Relaxed structures: P-6m2 MoC(10-10) on P63/mmc SrCuAs(10-10)

9 cells of MoC(10-10) on 2 of SrCuAs(10-10), with [0001] along [1-210]; the film is strained by +0.3% and −2.5% in the plane and +0.6% along its normal. The learned potential PET-MAD placed the film on the substrate, for up to three pairs of terminations. DFT then relaxed up to 6 Å on each side of the interface, with the rest of the substrate held and the rest of the film rigid, and the same atoms of each slab alone.

The interface (24 As, 45 C, 24 Cu, 45 Mo and 24 Sr atoms), relaxed in r2SCAN+rVV10:
162
Lattice="8.484 0 0 0 8.5123 0 0 0 48" pbc="T T F"
Cu 2.121 6.383 7.029
Cu 6.363 6.383 7.029
As 0 6.378 7.864
As 4.242 6.378 7.864
Sr 2.124 0.025 9.135
Sr 6.366 0.025 9.135
Sr 2.122 4.232 9.132
Sr 6.364 4.232 9.132
As 0.001 2.127 10.258
As 4.243 2.127 10.258
Cu 4.239 6.385 10.303
Cu 8.482 6.385 10.303
Cu 2.122 2.131 11.525
Cu 6.364 2.131 11.525
As 2.119 6.383 11.514
As 6.361 6.383 11.514
Sr 0 0 12.744
Sr 4.242 0 12.744
Sr 0 4.256 12.744
Sr 4.242 4.256 12.744
As 2.121 2.128 13.969
As 6.363 2.128 13.969
Cu 2.121 6.384 13.969
Cu 6.363 6.384 13.969
Cu 0 2.128 15.193
Cu 4.242 2.128 15.193
As 0 6.384 15.193
As 4.242 6.384 15.193
Sr 2.121 0 16.418
Sr 6.363 0 16.418
Sr 2.121 4.256 16.418
Sr 6.363 4.256 16.418
As 0 2.128 17.642
As 4.242 2.128 17.642
Cu 0 6.384 17.642
Cu 4.242 6.384 17.642
Cu 2.121 2.128 18.867
Cu 6.363 2.128 18.867
As 2.121 6.384 18.867
As 6.363 6.384 18.867
Sr 0 0 20.091
Sr 4.242 0 20.091
Sr 0 4.256 20.091
Sr 4.242 4.256 20.091
As 2.121 2.128 21.316
As 6.363 2.128 21.316
Cu 2.121 6.384 21.316
Cu 6.363 6.384 21.316
Cu 0 2.128 22.541
Cu 4.242 2.128 22.541
As 0 6.384 22.541
As 4.242 6.384 22.541
Sr 2.105 4.272 23.582
Sr 6.312 4.291 23.75
Sr 6.341 8.46 23.807
Sr 2.091 8.49 23.966
As 4.261 2.12 24.916
As 8.345 2.229 24.99
Cu 0.031 6.252 24.984
Cu 4.231 6.271 25
As 6.357 6.35 26.141
Cu 6.261 2.154 26.152
As 2.188 5.948 26.209
Cu 2.701 3.376 26.285
As 1.447 1.478 26.908
Sr 0.006 4.354 27.612
Sr 4.133 8.384 27.6
Sr 8.405 7.649 27.887
Sr 4.535 4.759 28.011
As 6.201 2.017 28.626
Cu 2.732 2.339 28.671
Cu 0.15 1.88 28.81
C 3.051 0.617 30.188
C 5.887 0.606 30.163
C 5.902 3.381 30.169
C 0.23 6.236 30.243
C 0.224 0.54 30.296
C 0.246 3.372 30.255
C 3.077 3.441 30.257
C 3.095 6.247 30.307
C 5.886 6.24 30.293
Mo 1.633 1.985 31.043
Mo 4.44 1.995 30.986
Mo 1.647 4.828 30.97
Mo 4.471 4.83 31.035
Mo 7.299 4.832 30.96
Mo 1.647 7.659 30.979
Mo 4.464 7.672 30.951
Mo 7.29 7.66 30.994
Mo 7.305 1.986 31.051
C 0.232 1.985 32.716
C 3.061 1.991 32.691
C 5.872 1.987 32.687
C 0.233 4.827 32.662
C 3.055 4.835 32.683
C 5.892 4.825 32.677
C 0.232 7.659 32.671
C 3.057 7.665 32.663
C 5.879 7.666 32.663
Mo 1.643 0.563 33.526
Mo 4.467 0.568 33.519
Mo 7.295 0.565 33.526
Mo 1.642 3.413 33.525
Mo 4.469 3.409 33.528
Mo 7.297 3.411 33.525
Mo 1.641 6.246 33.514
Mo 4.471 6.25 33.521
Mo 7.299 6.243 33.513
C 0.228 0.57 35.198
C 3.056 0.57 35.198
C 5.884 0.57 35.198
C 0.228 3.408 35.198
C 3.056 3.408 35.198
C 5.884 3.408 35.198
C 0.228 6.245 35.198
C 3.056 6.245 35.198
C 5.884 6.245 35.198
Mo 1.642 1.989 36.051
Mo 4.47 1.989 36.051
Mo 7.298 1.989 36.051
Mo 1.642 4.827 36.051
Mo 4.47 4.827 36.051
Mo 7.298 4.827 36.051
Mo 1.642 7.664 36.051
Mo 4.47 7.664 36.051
Mo 7.298 7.664 36.051
C 0.224 1.989 37.731
C 3.051 1.989 37.731
C 5.879 1.989 37.731
C 0.224 4.826 37.731
C 3.051 4.826 37.731
C 5.879 4.826 37.731
C 0.224 7.664 37.731
C 3.051 7.664 37.731
C 5.879 7.664 37.731
Mo 1.641 0.57 38.585
Mo 4.469 0.57 38.585
Mo 7.297 0.57 38.585
Mo 1.641 3.407 38.585
Mo 4.469 3.407 38.585
Mo 7.297 3.407 38.585
Mo 1.641 6.245 38.585
Mo 4.469 6.245 38.585
Mo 7.297 6.245 38.585
C 0.225 0.565 40.305
C 3.053 0.565 40.305
C 5.881 0.565 40.305
C 0.225 3.402 40.305
C 3.053 3.402 40.305
C 5.881 3.402 40.305
C 0.225 6.24 40.305
C 3.053 6.24 40.305
C 5.881 6.24 40.305
Mo 1.641 1.985 41.03
Mo 4.469 1.985 41.03
Mo 7.297 1.985 41.03
Mo 1.641 4.822 41.03
Mo 4.469 4.822 41.03
Mo 7.297 4.822 41.03
Mo 1.641 7.66 41.03
Mo 4.469 7.66 41.03
Mo 7.297 7.66 41.03

The strained slab of P-6m2 MoC(10-10) alone (45 C and 45 Mo atoms), relaxed in r2SCAN+rVV10:
90
Lattice="8.484 0 0 0 8.5123 0 0 0 24" pbc="T T F"
C 0.251 0.575 6.641
C 3.079 0.575 6.64
C 5.907 0.575 6.641
C 0.252 3.412 6.642
C 3.08 3.412 6.641
C 5.908 3.412 6.64
C 0.252 6.25 6.639
C 3.08 6.25 6.641
C 5.907 6.25 6.641
Mo 1.669 1.994 7.245
Mo 4.496 1.994 7.244
Mo 7.324 1.994 7.245
Mo 1.668 4.832 7.245
Mo 4.496 4.831 7.244
Mo 7.324 4.832 7.244
Mo 1.668 7.669 7.245
Mo 4.496 7.669 7.245
Mo 7.324 7.669 7.245
C 0.251 1.993 8.957
C 3.079 1.993 8.956
C 5.907 1.993 8.956
C 0.251 4.832 8.956
C 3.079 4.831 8.957
C 5.907 4.831 8.956
C 0.25 7.668 8.956
C 3.078 7.669 8.957
C 5.906 7.668 8.957
Mo 1.663 0.575 9.788
Mo 4.491 0.575 9.788
Mo 7.319 0.575 9.788
Mo 1.663 3.412 9.788
Mo 4.491 3.412 9.788
Mo 7.319 3.412 9.787
Mo 1.663 6.25 9.788
Mo 4.491 6.25 9.788
Mo 7.319 6.25 9.788
C 0.249 0.574 11.463
C 3.077 0.574 11.463
C 5.905 0.574 11.463
C 0.249 3.412 11.463
C 3.077 3.412 11.463
C 5.905 3.412 11.463
C 0.249 6.249 11.463
C 3.077 6.249 11.463
C 5.905 6.249 11.463
Mo 1.663 1.993 12.316
Mo 4.491 1.993 12.316
Mo 7.319 1.993 12.316
Mo 1.663 4.831 12.316
Mo 4.491 4.831 12.316
Mo 7.319 4.831 12.316
Mo 1.663 7.668 12.316
Mo 4.491 7.668 12.316
Mo 7.319 7.668 12.316
C 0.245 1.993 13.996
C 3.073 1.993 13.996
C 5.901 1.993 13.996
C 0.245 4.83 13.996
C 3.073 4.83 13.996
C 5.901 4.83 13.996
C 0.245 7.668 13.996
C 3.073 7.668 13.996
C 5.901 7.668 13.996
Mo 1.662 0.574 14.85
Mo 4.49 0.574 14.85
Mo 7.318 0.574 14.85
Mo 1.662 3.411 14.85
Mo 4.49 3.411 14.85
Mo 7.318 3.411 14.85
Mo 1.662 6.249 14.85
Mo 4.49 6.249 14.85
Mo 7.318 6.249 14.85
C 0.247 0.569 16.57
C 3.075 0.569 16.57
C 5.903 0.569 16.57
C 0.247 3.406 16.57
C 3.075 3.406 16.57
C 5.903 3.406 16.57
C 0.247 6.244 16.57
C 3.075 6.244 16.57
C 5.903 6.244 16.57
Mo 1.663 1.989 17.295
Mo 4.49 1.989 17.295
Mo 7.319 1.989 17.295
Mo 1.663 4.826 17.295
Mo 4.49 4.826 17.295
Mo 7.319 4.826 17.295
Mo 1.663 7.663 17.295
Mo 4.49 7.663 17.295
Mo 7.319 7.663 17.295
